Relaxed surfaces of Fe2Co2Ge (R-3m)

Miller indices refer to the conventional cell with roughly a = 4.0 Å, c = 25.0 Å. A slab's termination, or an adsorbate's site, needn't be the most stable one. Unless it was free, the lattice is the bulk crystal's, which may come from another functional.

A (1 0 -1 10) slab (20 Co, 20 Fe and 10 Ge atoms, net moment 78.9 μB), relaxed in RPBE:
50
Lattice="4.0772 0 0 0 14.4474 0 0 0 22.3653" pbc="T T F"
Ge 0 3.05 6.939
Ge 0 8.759 6.946
Fe 0 0.157 7.095
Fe 0 5.887 7.108
Fe 0 11.625 7.141
Fe 2.039 13.131 7.084
Co 2.039 1.602 7.176
Co 2.039 4.434 7.192
Co 2.039 7.351 7.222
Co 2.039 10.147 7.232
Fe 2.039 0.115 9.073
Fe 0 1.559 9.111
Co 0 4.431 9.145
Ge 2.039 5.873 9.148
Co 0 7.33 9.131
Ge 2.039 11.625 9.141
Co 0 13.094 9.109
Fe 2.039 2.996 9.15
Fe 2.039 8.74 9.172
Co 0 10.168 9.176
Ge 0 0.088 11.16
Co 2.039 1.532 11.156
Fe 0 2.971 11.173
Fe 2.039 4.412 11.183
Fe 0 5.852 11.193
Co 2.039 7.292 11.209
Ge 0 8.735 11.205
Co 2.039 10.201 11.207
Fe 0 11.635 11.183
Co 2.039 13.07 11.159
Fe 2.039 0.084 13.193
Co 0 1.494 13.234
Ge 2.039 2.95 13.217
Co 0 4.392 13.221
Fe 2.039 5.827 13.215
Ge 2.039 11.646 13.224
Co 0 13.102 13.189
Fe 0 7.264 13.254
Fe 2.039 8.709 13.292
Co 0 10.177 13.256
Co 2.039 1.473 15.144
Co 2.039 13.124 15.133
Co 2.039 4.389 15.173
Co 2.039 7.221 15.189
Fe 0 11.646 15.225
Fe 0 2.936 15.258
Fe 0 8.666 15.27
Fe 2.039 10.14 15.282
Ge 0 0.065 15.419
Ge 0 5.773 15.427

A (1 0 -1 10) slab with H added as an adsorbate (40 Co, 40 Fe, 20 Ge and 1 H atoms, net moment 158.1 μB), relaxed in RPBE with the first 60 atoms held:
101
Lattice="8.1544 0 0 0 14.4474 0 0 0 22.3653" pbc="T T F"
Ge 0 3.05 5.689
Ge 4.077 3.05 5.689
Ge 0 8.759 5.696
Ge 4.077 8.759 5.696
Fe 0 0.157 5.845
Fe 4.077 0.157 5.845
Fe 2.039 13.131 5.834
Fe 6.116 13.131 5.834
Co 2.039 1.602 5.926
Co 6.116 1.602 5.926
Co 2.039 4.434 5.942
Co 6.116 4.434 5.942
Fe 0 5.887 5.858
Fe 4.077 5.887 5.858
Fe 0 11.625 5.891
Fe 4.077 11.625 5.891
Co 2.039 7.351 5.972
Co 6.116 7.351 5.972
Co 2.039 10.147 5.982
Co 6.116 10.147 5.982
Fe 2.039 0.115 7.823
Fe 6.116 0.115 7.823
Fe 0 1.559 7.861
Fe 4.077 1.559 7.861
Fe 2.039 2.996 7.9
Fe 6.116 2.996 7.9
Co 0 4.431 7.895
Co 4.077 4.431 7.895
Ge 2.039 5.873 7.898
Ge 6.116 5.873 7.898
Co 0 7.33 7.881
Co 4.077 7.33 7.881
Fe 2.039 8.74 7.922
Fe 6.116 8.74 7.922
Co 0 10.168 7.926
Co 4.077 10.168 7.926
Ge 2.039 11.625 7.891
Ge 6.116 11.625 7.891
Co 0 13.094 7.859
Co 4.077 13.094 7.859
Ge 0 0.088 9.91
Ge 4.077 0.088 9.91
Co 2.039 1.532 9.906
Co 6.116 1.532 9.906
Fe 0 2.971 9.923
Fe 4.077 2.971 9.923
Fe 2.039 4.412 9.933
Fe 6.116 4.412 9.933
Fe 0 5.852 9.943
Fe 4.077 5.852 9.943
Fe 0 11.635 9.933
Fe 4.077 11.635 9.933
Co 2.039 13.07 9.909
Co 6.116 13.07 9.909
Co 2.039 7.292 9.959
Co 6.116 7.292 9.959
Ge 0 8.735 9.955
Ge 4.077 8.735 9.955
Co 2.039 10.201 9.957
Co 6.116 10.201 9.957
Fe 2.038 0.075 11.949
Fe 6.115 0.084 11.939
Ge 2.038 11.648 11.95
Co 4.074 13.098 11.94
Co 8.152 13.097 11.939
Co 0.002 1.491 11.985
Co 4.074 1.489 11.987
Ge 2.038 2.948 11.966
Ge 6.115 2.95 11.967
Co 0 4.394 11.97
Co 4.075 4.393 11.97
Fe 2.038 5.827 11.966
Fe 6.115 5.828 11.965
Fe 0.002 7.266 12.006
Fe 4.074 7.266 12.005
Fe 2.038 8.717 12.042
Fe 6.116 8.705 12.04
Co 4.074 10.179 12.011
Co 8.153 10.181 12.008
Ge 6.119 11.645 11.976
Co 2.034 1.465 13.896
Co 6.109 1.466 13.894
Co 2.036 4.385 13.924
Co 6.115 4.39 13.925
Co 2.039 7.233 13.938
Co 6.113 7.221 13.943
Co 2.039 13.092 13.897
Co 6.114 13.127 13.88
Fe 4.078 2.936 14.003
Fe 8.15 2.937 14.003
Fe 4.078 8.659 14.026
Fe 8.15 8.66 14.023
Fe 6.116 10.139 14.025
Fe 2.026 10.152 14.044
Fe 4.108 11.638 13.99
Fe 8.148 11.633 14.007
Ge 0.003 0.056 14.154
Ge 4.067 0.053 14.166
Ge 0.002 5.771 14.176
Ge 4.073 5.769 14.175
H 1.654 11.709 14.89

A (1 0 -1 10) slab with H added as an adsorbate (40 Co, 40 Fe, 20 Ge and 1 H atoms, net moment 158.1 μB), relaxed in RPBE with the first 60 atoms held:
101
Lattice="8.1544 0 0 0 14.4474 0 0 0 22.3653" pbc="T T F"
Ge 0 3.05 5.689
Ge 4.077 3.05 5.689
Ge 0 8.759 5.696
Ge 4.077 8.759 5.696
Fe 0 0.157 5.845
Fe 4.077 0.157 5.845
Fe 2.039 13.131 5.834
Fe 6.116 13.131 5.834
Co 2.039 1.602 5.926
Co 6.116 1.602 5.926
Co 2.039 4.434 5.942
Co 6.116 4.434 5.942
Fe 0 5.887 5.858
Fe 4.077 5.887 5.858
Fe 0 11.625 5.891
Fe 4.077 11.625 5.891
Co 2.039 7.351 5.972
Co 6.116 7.351 5.972
Co 2.039 10.147 5.982
Co 6.116 10.147 5.982
Fe 2.039 0.115 7.823
Fe 6.116 0.115 7.823
Fe 0 1.559 7.861
Fe 4.077 1.559 7.861
Fe 2.039 2.996 7.9
Fe 6.116 2.996 7.9
Co 0 4.431 7.895
Co 4.077 4.431 7.895
Ge 2.039 5.873 7.898
Ge 6.116 5.873 7.898
Co 0 7.33 7.881
Co 4.077 7.33 7.881
Fe 2.039 8.74 7.922
Fe 6.116 8.74 7.922
Co 0 10.168 7.926
Co 4.077 10.168 7.926
Ge 2.039 11.625 7.891
Ge 6.116 11.625 7.891
Co 0 13.094 7.859
Co 4.077 13.094 7.859
Ge 0 0.088 9.91
Ge 4.077 0.088 9.91
Co 2.039 1.532 9.906
Co 6.116 1.532 9.906
Fe 0 2.971 9.923
Fe 4.077 2.971 9.923
Fe 2.039 4.412 9.933
Fe 6.116 4.412 9.933
Fe 0 5.852 9.943
Fe 4.077 5.852 9.943
Fe 0 11.635 9.933
Fe 4.077 11.635 9.933
Co 2.039 13.07 9.909
Co 6.116 13.07 9.909
Co 2.039 7.292 9.959
Co 6.116 7.292 9.959
Ge 0 8.735 9.955
Ge 4.077 8.735 9.955
Co 2.039 10.201 9.957
Co 6.116 10.201 9.957
Fe 2.036 0.08 11.942
Fe 6.117 0.08 11.943
Co 4.078 13.103 11.938
Co 4.076 1.491 11.985
Co 8.154 1.49 11.986
Ge 2.037 2.95 11.968
Ge 6.115 2.949 11.966
Co 4.076 4.393 11.97
Co 8.154 4.394 11.972
Fe 2.036 5.829 11.967
Fe 6.117 5.829 11.968
Fe 0 7.275 12.019
Fe 4.077 7.263 12.004
Fe 2.037 8.711 12.04
Fe 6.114 8.711 12.03
Co 0.006 10.181 11.988
Co 4.079 10.177 12.013
Ge 2.038 11.648 11.972
Ge 6.114 11.646 11.973
Co 8.153 13.087 11.955
Co 2.032 1.469 13.894
Co 6.114 1.47 13.894
Co 2.031 4.391 13.927
Co 6.113 4.387 13.926
Co 2.031 7.233 13.94
Co 6.105 7.229 13.936
Co 2.032 13.118 13.887
Co 6.1 13.129 13.889
Fe 4.073 2.934 14.004
Fe 8.151 2.934 14.005
Fe 4.081 8.665 14.016
Fe 8.15 8.689 14.046
Fe 2.063 10.146 14.032
Fe 6.122 10.143 14.011
Fe 0.001 11.629 14
Fe 4.075 11.654 13.976
Ge 4.069 0.071 14.167
Ge 8.15 0.054 14.17
Ge 4.073 5.771 14.17
Ge 8.149 5.782 14.179
H 7.584 10.194 14.984

A (1 0 -1 10) slab with N added as an adsorbate (40 Co, 40 Fe, 20 Ge and 1 N atoms, net moment 156.9 μB), relaxed in RPBE with the first 60 atoms held:
101
Lattice="8.1544 0 0 0 14.4474 0 0 0 22.3653" pbc="T T F"
Ge 0 3.05 5.689
Ge 4.077 3.05 5.689
Ge 0 8.759 5.696
Ge 4.077 8.759 5.696
Fe 0 0.157 5.845
Fe 4.077 0.157 5.845
Fe 2.039 13.131 5.834
Fe 6.116 13.131 5.834
Co 2.039 1.602 5.926
Co 6.116 1.602 5.926
Co 2.039 4.434 5.942
Co 6.116 4.434 5.942
Fe 0 5.887 5.858
Fe 4.077 5.887 5.858
Fe 0 11.625 5.891
Fe 4.077 11.625 5.891
Co 2.039 7.351 5.972
Co 6.116 7.351 5.972
Co 2.039 10.147 5.982
Co 6.116 10.147 5.982
Fe 2.039 0.115 7.823
Fe 6.116 0.115 7.823
Fe 0 1.559 7.861
Fe 4.077 1.559 7.861
Fe 2.039 2.996 7.9
Fe 6.116 2.996 7.9
Co 0 4.431 7.895
Co 4.077 4.431 7.895
Ge 2.039 5.873 7.898
Ge 6.116 5.873 7.898
Co 0 7.33 7.881
Co 4.077 7.33 7.881
Fe 2.039 8.74 7.922
Fe 6.116 8.74 7.922
Co 0 10.168 7.926
Co 4.077 10.168 7.926
Ge 2.039 11.625 7.891
Ge 6.116 11.625 7.891
Co 0 13.094 7.859
Co 4.077 13.094 7.859
Ge 0 0.088 9.91
Ge 4.077 0.088 9.91
Co 2.039 1.532 9.906
Co 6.116 1.532 9.906
Fe 0 2.971 9.923
Fe 4.077 2.971 9.923
Fe 2.039 4.412 9.933
Fe 6.116 4.412 9.933
Fe 0 5.852 9.943
Fe 4.077 5.852 9.943
Fe 0 11.635 9.933
Fe 4.077 11.635 9.933
Co 2.039 13.07 9.909
Co 6.116 13.07 9.909
Co 2.039 7.292 9.959
Co 6.116 7.292 9.959
Ge 0 8.735 9.955
Ge 4.077 8.735 9.955
Co 2.039 10.201 9.957
Co 6.116 10.201 9.957
Fe 2.045 0.086 11.934
Fe 6.105 0.087 11.934
Co 4.075 13.096 11.948
Co 8.152 13.119 11.929
Co 4.075 1.496 11.979
Co 8.152 1.494 11.98
Ge 2.033 2.949 11.962
Ge 6.117 2.949 11.962
Co 4.075 4.385 11.965
Co 8.152 4.394 11.967
Fe 2.045 5.822 11.962
Fe 6.105 5.822 11.963
Fe 8.152 7.24 11.993
Fe 4.075 7.274 12.014
Co 4.075 10.175 12.028
Co 8.152 10.202 11.956
Ge 2.034 11.642 11.989
Ge 6.116 11.642 11.988
Fe 2.022 8.706 12.054
Fe 6.127 8.706 12.054
Co 2.04 1.477 13.89
Co 6.108 1.478 13.89
Co 2.033 4.377 13.921
Co 6.114 4.375 13.922
Co 2.063 7.194 13.934
Co 6.083 7.196 13.934
Co 6.1 13.149 13.88
Co 2.048 13.151 13.882
Fe 4.073 2.931 14.002
Fe 8.152 2.935 14.005
Fe 4.073 8.721 14.035
Fe 1.887 10.143 14.048
Fe 6.262 10.145 14.048
Fe 4.073 11.612 13.99
Fe 8.151 11.856 14.024
Fe 8.15 8.447 14.089
Ge 4.074 0.089 14.178
Ge 8.15 0.101 14.163
Ge 4.074 5.73 14.177
Ge 8.15 5.753 14.176
N 8.15 10.152 14.722

A (1 0 -1 10) slab (40 Co, 40 Fe and 20 Ge atoms, net moment 158.5 μB), relaxed in RPBE with the first 60 atoms held:
100
Lattice="8.1544 0 0 0 14.4474 0 0 0 22.3653" pbc="T T F"
Ge 0 3.05 5.689
Ge 4.077 3.05 5.689
Ge 0 8.759 5.696
Ge 4.077 8.759 5.696
Fe 0 0.157 5.845
Fe 4.077 0.157 5.845
Fe 2.039 13.131 5.834
Fe 6.116 13.131 5.834
Co 2.039 1.602 5.926
Co 6.116 1.602 5.926
Co 2.039 4.434 5.942
Co 6.116 4.434 5.942
Fe 0 5.887 5.858
Fe 4.077 5.887 5.858
Fe 0 11.625 5.891
Fe 4.077 11.625 5.891
Co 2.039 7.351 5.972
Co 6.116 7.351 5.972
Co 2.039 10.147 5.982
Co 6.116 10.147 5.982
Fe 2.039 0.115 7.823
Fe 6.116 0.115 7.823
Fe 0 1.559 7.861
Fe 4.077 1.559 7.861
Fe 2.039 2.996 7.9
Fe 6.116 2.996 7.9
Co 0 4.431 7.895
Co 4.077 4.431 7.895
Ge 2.039 5.873 7.898
Ge 6.116 5.873 7.898
Co 0 7.33 7.881
Co 4.077 7.33 7.881
Fe 2.039 8.74 7.922
Fe 6.116 8.74 7.922
Co 0 10.168 7.926
Co 4.077 10.168 7.926
Ge 2.039 11.625 7.891
Ge 6.116 11.625 7.891
Co 0 13.094 7.859
Co 4.077 13.094 7.859
Ge 0 0.088 9.91
Ge 4.077 0.088 9.91
Co 2.039 1.532 9.906
Co 6.116 1.532 9.906
Fe 0 2.971 9.923
Fe 4.077 2.971 9.923
Fe 2.039 4.412 9.933
Fe 6.116 4.412 9.933
Fe 0 5.852 9.943
Fe 4.077 5.852 9.943
Fe 0 11.635 9.933
Fe 4.077 11.635 9.933
Co 2.039 13.07 9.909
Co 6.116 13.07 9.909
Co 2.039 7.292 9.959
Co 6.116 7.292 9.959
Ge 0 8.735 9.955
Ge 4.077 8.735 9.955
Co 2.039 10.201 9.957
Co 6.116 10.201 9.957
Fe 2.04 0.081 11.941
Fe 6.117 0.081 11.942
Co 0.001 13.1 11.939
Co 4.078 13.1 11.939
Co 0.001 1.49 11.986
Co 4.078 1.49 11.986
Ge 2.04 2.949 11.967
Ge 6.117 2.949 11.966
Co 0.001 4.391 11.97
Co 4.078 4.391 11.97
Fe 2.04 5.825 11.966
Fe 6.117 5.825 11.966
Fe 0.001 7.263 12.007
Fe 4.078 7.263 12.006
Fe 2.04 8.709 12.043
Fe 6.116 8.709 12.043
Co 0.001 10.178 12.007
Co 4.078 10.178 12.007
Ge 2.039 11.645 11.972
Ge 6.117 11.645 11.972
Co 2.04 1.467 13.894
Co 6.117 1.467 13.894
Co 2.04 4.386 13.926
Co 6.117 4.386 13.926
Co 2.04 7.218 13.941
Co 6.118 7.218 13.941
Co 2.039 13.123 13.886
Co 6.118 13.122 13.886
Fe 0.002 2.931 14.005
Fe 4.079 2.931 14.005
Fe 0.002 8.663 14.024
Fe 4.079 8.665 14.022
Fe 2.04 10.139 14.036
Fe 6.118 10.139 14.036
Fe 0.002 11.645 13.976
Fe 4.079 11.646 13.976
Ge 0.002 0.06 14.171
Ge 4.079 0.06 14.17
Ge 0.002 5.767 14.177
Ge 4.079 5.768 14.177
